Relaxed surfaces of BiSbTe3 (P2/m)

Miller indices refer to the conventional cell with roughly a = 7.7 Å, b = 4.4 Å, c = 11.4 Å, beta = 102.9°. A slab's termination, or an adsorbate's site, needn't be the most stable one. Unless it was free, the lattice is the bulk crystal's, which may come from another functional.

A (001) slab (2 Bi, 2 Sb and 6 Te atoms), relaxed in RPBE:
10
Lattice="4.3385 0 0 0 7.5209 0 0 0 22.0389" pbc="T T F"
Te 0 2.437 7.216
Te 2.169 6.351 7.168
Bi 0 5.023 8.921
Sb 2.169 1.242 8.955
Te 0 0 11.019
Te 2.169 3.76 11.019
Bi 0 2.498 13.118
Sb 2.169 6.279 13.084
Te 0 5.084 14.823
Te 2.169 1.17 14.871

A (001) slab with O added as an adsorbate (4 Bi, 1 O, 4 Sb and 12 Te atoms), relaxed in RPBE with the first 12 atoms held:
21
Lattice="-8.677 0 0 -4.3385 -7.5209 0 0 0 22.0389" pbc="T T F"
Te -6.508 -1.17 5.918
Te -2.169 -1.17 5.918
Te -8.677 -5.084 5.966
Te -4.338 -5.084 5.966
Sb -10.846 -6.279 7.705
Sb -6.508 -6.279 7.705
Bi -8.677 -2.498 7.671
Bi -4.338 -2.498 7.671
Te -6.508 -3.76 9.769
Te -2.169 -3.76 9.769
Te -4.338 0 9.769
Te 0 0 9.769
Bi -8.678 -4.992 11.806
Sb -6.5 -1.214 11.848
Sb -2.171 -1.213 11.827
Bi -4.34 -5.109 11.914
Te -10.814 -6.368 13.589
Te -6.557 -6.374 13.587
Te -8.679 -2.426 13.558
O -4.316 -3.837 13.774
Te -4.327 -1.892 13.839

A (001) slab with O added as an adsorbate (4 Bi, 1 O, 4 Sb and 12 Te atoms), relaxed in RPBE with the first 12 atoms held:
21
Lattice="-8.677 0 0 -4.3385 -7.5209 0 0 0 22.0389" pbc="T T F"
Te -6.508 -1.17 5.918
Te -2.169 -1.17 5.918
Te -8.677 -5.084 5.966
Te -4.338 -5.084 5.966
Sb -10.846 -6.279 7.705
Sb -6.508 -6.279 7.705
Bi -8.677 -2.498 7.671
Bi -4.338 -2.498 7.671
Te -6.508 -3.76 9.769
Te -2.169 -3.76 9.769
Te -4.338 0 9.769
Te 0 0 9.769
Sb -6.783 -1.093 11.673
Bi -8.709 -5.016 11.831
Bi -4.366 -4.926 11.967
Sb -2.23 -1.266 12.001
Te -10.898 -6.336 13.581
Te -8.693 -2.409 13.555
Te -6.54 -6.307 13.653
Te -3.883 -2.696 14.108
O -2.513 -3.516 15.087

A (001) slab with O added as an adsorbate (4 Bi, 1 O, 4 Sb and 12 Te atoms), relaxed in RPBE with the first 12 atoms held:
21
Lattice="-8.677 0 0 -4.3385 -7.5209 0 0 0 22.0389" pbc="T T F"
Te -6.508 -1.17 5.918
Te -2.169 -1.17 5.918
Te -8.677 -5.084 5.966
Te -4.338 -5.084 5.966
Sb -10.846 -6.279 7.705
Sb -6.508 -6.279 7.705
Bi -8.677 -2.498 7.671
Bi -4.338 -2.498 7.671
Te -6.508 -3.76 9.769
Te -2.169 -3.76 9.769
Te -4.338 0 9.769
Te 0 0 9.769
Bi -8.658 -5.05 11.821
Bi -4.321 -5.04 11.79
Sb -6.493 -1.231 11.796
Sb -2.258 -1.219 12.039
Te -10.846 -6.335 13.591
Te -6.527 -6.252 13.613
Te -4.467 -2.463 13.566
O -1.24 -1.926 13.722
Te -8.125 -2.745 13.84

A (001) slab (4 Bi, 4 Sb and 12 Te atoms), relaxed in RPBE with the first 12 atoms held:
20
Lattice="-8.677 0 0 -4.3385 -7.5209 0 0 0 22.0389" pbc="T T F"
Te -6.508 -1.17 5.918
Te -2.169 -1.17 5.918
Te -8.677 -5.084 5.966
Te -4.338 -5.084 5.966
Sb -10.846 -6.279 7.705
Sb -6.508 -6.279 7.705
Bi -8.677 -2.498 7.671
Bi -4.338 -2.498 7.671
Te -6.508 -3.76 9.769
Te -2.169 -3.76 9.769
Te -4.338 0 9.769
Te 0 0 9.769
Sb -6.508 -1.245 11.822
Sb -2.17 -1.246 11.835
Bi -8.678 -5.028 11.855
Bi -4.335 -5.029 11.856
Te -10.845 -6.344 13.6
Te -6.507 -6.343 13.601
Te -8.677 -2.441 13.551
Te -4.339 -2.441 13.551

A (001) slab with CO added as an adsorbate (4 Bi, 1 C, 1 O, 4 Sb and 12 Te atoms), relaxed in RPBE with the first 12 atoms held:
22
Lattice="-8.677 0 0 -4.3385 -7.5209 0 0 0 22.0389" pbc="T T F"
Te -6.508 -1.17 5.918
Te -2.169 -1.17 5.918
Te -8.677 -5.084 5.966
Te -4.338 -5.084 5.966
Sb -10.846 -6.279 7.705
Sb -6.508 -6.279 7.705
Bi -8.677 -2.498 7.671
Bi -4.338 -2.498 7.671
Te -6.508 -3.76 9.769
Te -2.169 -3.76 9.769
Te -4.338 0 9.769
Te 0 0 9.769
Sb -6.509 -1.242 11.826
Sb -2.17 -1.242 11.827
Bi -8.677 -5.022 11.856
Bi -4.339 -5.022 11.856
Te -10.847 -6.341 13.599
Te -6.508 -6.341 13.6
Te -8.677 -2.437 13.55
Te -4.339 -2.437 13.55
C -10.85 -6.34 18.243
O -10.793 -7.374 18.718

A (001) slab with N added as an adsorbate (4 Bi, 1 N, 4 Sb and 12 Te atoms, net moment 0.4 μB), relaxed in RPBE with the first 12 atoms held:
21
Lattice="-8.677 0 0 -4.3385 -7.5209 0 0 0 22.0389" pbc="T T F"
Te -6.508 -1.17 5.918
Te -2.169 -1.17 5.918
Te -8.677 -5.084 5.966
Te -4.338 -5.084 5.966
Sb -10.846 -6.279 7.705
Sb -6.508 -6.279 7.705
Bi -8.677 -2.498 7.671
Bi -4.338 -2.498 7.671
Te -6.508 -3.76 9.769
Te -2.169 -3.76 9.769
Te -4.338 0 9.769
Te 0 0 9.769
Bi -8.635 -5.056 11.81
Bi -4.311 -5.085 11.757
Sb -2.098 -1.267 11.758
Sb -6.482 -1.25 12.223
Te -6.482 -6.36 13.563
Te -8.791 -2.476 13.599
Te -10.883 -6.191 13.664
Te -3.759 -2.756 13.929
N -5.505 -1.836 13.932

A (001) slab with N added as an adsorbate (4 Bi, 1 N, 4 Sb and 12 Te atoms, net moment 0.5 μB), relaxed in RPBE with the first 12 atoms held:
21
Lattice="-8.677 0 0 -4.3385 -7.5209 0 0 0 22.0389" pbc="T T F"
Te -6.508 -1.17 5.918
Te -2.169 -1.17 5.918
Te -8.677 -5.084 5.966
Te -4.338 -5.084 5.966
Sb -10.846 -6.279 7.705
Sb -6.508 -6.279 7.705
Bi -8.677 -2.498 7.671
Bi -4.338 -2.498 7.671
Te -6.508 -3.76 9.769
Te -2.169 -3.76 9.769
Te -4.338 0 9.769
Te 0 0 9.769
Bi -8.677 -4.959 11.822
Sb -6.521 -1.161 11.769
Sb -2.145 -1.158 11.759
Bi -4.338 -4.996 12.078
Te -8.675 -2.387 13.514
Te -10.79 -6.386 13.619
Te -6.569 -6.386 13.616
Te -4.338 -1.878 13.903
N -4.329 -3.839 13.95

A (001) slab with N added as an adsorbate (4 Bi, 1 N, 4 Sb and 12 Te atoms), relaxed in RPBE with the first 12 atoms held:
21
Lattice="-8.677 0 0 -4.3385 -7.5209 0 0 0 22.0389" pbc="T T F"
Te -6.508 -1.17 5.918
Te -2.169 -1.17 5.918
Te -8.677 -5.084 5.966
Te -4.338 -5.084 5.966
Sb -10.846 -6.279 7.705
Sb -6.508 -6.279 7.705
Bi -8.677 -2.498 7.671
Bi -4.338 -2.498 7.671
Te -6.508 -3.76 9.769
Te -2.169 -3.76 9.769
Te -4.338 0 9.769
Te 0 0 9.769
Sb -6.347 -1.179 11.834
Bi -4.427 -5.111 11.876
Bi -8.815 -4.846 11.883
Sb -2.068 -1.412 11.909
N -9.52 -2.85 12.913
Te -6.456 -6.471 13.633
Te -10.823 -6.318 13.596
Te -4.344 -2.456 13.56
Te -7.968 -2.356 14.141

A (001) slab with N added as an adsorbate (4 Bi, 1 N, 4 Sb and 12 Te atoms, net moment 1 μB), relaxed in RPBE with the first 12 atoms held:
21
Lattice="-8.677 0 0 -4.3385 -7.5209 0 0 0 22.0389" pbc="T T F"
Te -6.508 -1.17 5.918
Te -2.169 -1.17 5.918
Te -8.677 -5.084 5.966
Te -4.338 -5.084 5.966
Sb -10.846 -6.279 7.705
Sb -6.508 -6.279 7.705
Bi -8.677 -2.498 7.671
Bi -4.338 -2.498 7.671
Te -6.508 -3.76 9.769
Te -2.169 -3.76 9.769
Te -4.338 0 9.769
Te 0 0 9.769
Bi -8.787 -4.905 11.835
Bi -4.431 -5.104 11.875
Sb -2.069 -1.452 11.87
Sb -6.362 -1.173 11.907
N -9.498 -2.874 12.861
Te -6.487 -6.422 13.62
Te -10.816 -6.293 13.616
Te -4.326 -2.462 13.576
Te -8.05 -2.269 14.152

A (001) slab with C added as an adsorbate (4 Bi, 1 C, 4 Sb and 12 Te atoms), relaxed in RPBE with the first 12 atoms held:
21
Lattice="-8.677 0 0 -4.3385 -7.5209 0 0 0 22.0389" pbc="T T F"
Te -6.508 -1.17 5.918
Te -2.169 -1.17 5.918
Te -8.677 -5.084 5.966
Te -4.338 -5.084 5.966
Sb -10.846 -6.279 7.705
Sb -6.508 -6.279 7.705
Bi -8.677 -2.498 7.671
Bi -4.338 -2.498 7.671
Te -6.508 -3.76 9.769
Te -2.169 -3.76 9.769
Te -4.338 0 9.769
Te 0 0 9.769
Bi -4.35 -5.023 11.768
Sb -2.104 -1.411 11.818
Sb -6.615 -1.297 11.77
Bi -8.548 -5.224 12.025
Te -8.598 -2.563 13.53
Te -10.977 -6.336 13.56
C -3.221 -1.568 13.632
Te -4.959 -2.674 13.948
Te -7.041 -7.102 14.155

A (001) slab with C added as an adsorbate (4 Bi, 1 C, 4 Sb and 12 Te atoms), relaxed in RPBE with the first 12 atoms held:
21
Lattice="-8.677 0 0 -4.3385 -7.5209 0 0 0 22.0389" pbc="T T F"
Te -6.508 -1.17 5.918
Te -2.169 -1.17 5.918
Te -8.677 -5.084 5.966
Te -4.338 -5.084 5.966
Sb -10.846 -6.279 7.705
Sb -6.508 -6.279 7.705
Bi -8.677 -2.498 7.671
Bi -4.338 -2.498 7.671
Te -6.508 -3.76 9.769
Te -2.169 -3.76 9.769
Te -4.338 0 9.769
Te 0 0 9.769
Bi -8.731 -4.893 11.824
Bi -4.282 -4.897 11.82
Sb -6.506 -1.194 11.769
Sb -2.17 -1.097 11.998
C -6.506 -7.362 13.63
Te -10.845 -6.306 13.573
Te -4.356 -2.455 13.563
Te -8.658 -2.448 13.564
Te -6.51 -5.45 14.188

A (001) slab with C added as an adsorbate (4 Bi, 1 C, 4 Sb and 12 Te atoms), relaxed in RPBE with the first 12 atoms held:
21
Lattice="-8.677 0 0 -4.3385 -7.5209 0 0 0 22.0389" pbc="T T F"
Te -6.508 -1.17 5.918
Te -2.169 -1.17 5.918
Te -8.677 -5.084 5.966
Te -4.338 -5.084 5.966
Sb -10.846 -6.279 7.705
Sb -6.508 -6.279 7.705
Bi -8.677 -2.498 7.671
Bi -4.338 -2.498 7.671
Te -6.508 -3.76 9.769
Te -2.169 -3.76 9.769
Te -4.338 0 9.769
Te 0 0 9.769
Bi -8.754 -4.995 11.681
Sb -6.439 -1.254 11.798
Bi -4.305 -4.837 11.936
Sb -2.034 -1.089 12.02
Te -8.626 -2.551 13.514
Te -4.302 -2.285 13.57
C -3.679 -5.702 13.944
Te -10.521 -6.717 13.978
Te -5.663 -6.436 14.167

A (001) slab with C added as an adsorbate (4 Bi, 1 C, 4 Sb and 12 Te atoms), relaxed in RPBE with the first 12 atoms held:
21
Lattice="-8.677 0 0 -4.3385 -7.5209 0 0 0 22.0389" pbc="T T F"
Te -6.508 -1.17 5.918
Te -2.169 -1.17 5.918
Te -8.677 -5.084 5.966
Te -4.338 -5.084 5.966
Sb -10.846 -6.279 7.705
Sb -6.508 -6.279 7.705
Bi -8.677 -2.498 7.671
Bi -4.338 -2.498 7.671
Te -6.508 -3.76 9.769
Te -2.169 -3.76 9.769
Te -4.338 0 9.769
Te 0 0 9.769
Bi -8.675 -4.96 11.799
Sb -6.559 -1.107 11.808
Sb -2.116 -1.107 11.795
Bi -4.338 -4.938 11.977
Te -8.677 -2.377 13.518
Te -10.83 -6.343 13.6
Te -6.522 -6.349 13.597
C -4.336 -3.736 13.826
Te -4.341 -1.773 14.117

A (001) slab with H added as an adsorbate (4 Bi, 1 H, 4 Sb and 12 Te atoms, net moment 1 μB), relaxed in RPBE with the first 12 atoms held:
21
Lattice="-8.677 0 0 -4.3385 -7.5209 0 0 0 22.0389" pbc="T T F"
Te -6.508 -1.17 5.918
Te -2.169 -1.17 5.918
Te -8.677 -5.084 5.966
Te -4.338 -5.084 5.966
Sb -10.846 -6.279 7.705
Sb -6.508 -6.279 7.705
Bi -8.677 -2.498 7.671
Bi -4.338 -2.498 7.671
Te -6.508 -3.76 9.769
Te -2.169 -3.76 9.769
Te -4.338 0 9.769
Te 0 0 9.769
Sb -6.502 -1.273 11.779
Sb -2.162 -1.228 11.799
Bi -8.673 -5.002 11.875
Bi -4.336 -5.002 11.882
Te -8.626 -2.4 13.513
Te -4.376 -2.4 13.515
Te -6.507 -6.332 13.6
Te -10.84 -5.997 13.937
H -10.832 -4.496 14.76

A (001) slab with H added as an adsorbate (4 Bi, 1 H, 4 Sb and 12 Te atoms), relaxed in RPBE with the first 12 atoms held:
21
Lattice="-8.677 0 0 -4.3385 -7.5209 0 0 0 22.0389" pbc="T T F"
Te -6.508 -1.17 5.918
Te -2.169 -1.17 5.918
Te -8.677 -5.084 5.966
Te -4.338 -5.084 5.966
Sb -10.846 -6.279 7.705
Sb -6.508 -6.279 7.705
Bi -8.677 -2.498 7.671
Bi -4.338 -2.498 7.671
Te -6.508 -3.76 9.769
Te -2.169 -3.76 9.769
Te -4.338 0 9.769
Te 0 0 9.769
Sb -6.509 -1.162 11.643
Bi -8.687 -5.096 11.746
Bi -4.331 -5.095 11.746
H -2.185 -1.493 11.692
Sb -2.179 -1.57 13.418
Te -10.847 -6.316 13.538
Te -6.511 -6.271 13.78
Te -8.104 -2.613 13.792
Te -4.925 -2.616 13.799

A (001) slab with H added as an adsorbate (4 Bi, 1 H, 4 Sb and 12 Te atoms), relaxed in RPBE with the first 12 atoms held:
21
Lattice="-8.677 0 0 -4.3385 -7.5209 0 0 0 22.0389" pbc="T T F"
Te -6.508 -1.17 5.918
Te -2.169 -1.17 5.918
Te -8.677 -5.084 5.966
Te -4.338 -5.084 5.966
Sb -10.846 -6.279 7.705
Sb -6.508 -6.279 7.705
Bi -8.677 -2.498 7.671
Bi -4.338 -2.498 7.671
Te -6.508 -3.76 9.769
Te -2.169 -3.76 9.769
Te -4.338 0 9.769
Te 0 0 9.769
Sb -6.459 -1.229 11.749
Bi -4.346 -5.035 11.837
Sb -2.214 -1.235 11.814
Bi -8.692 -5.045 11.857
Te -4.402 -2.412 13.503
Te -10.854 -6.397 13.562
Te -6.52 -6.345 13.594
Te -8.915 -2.566 13.783
H -10.264 -3.33 14.52
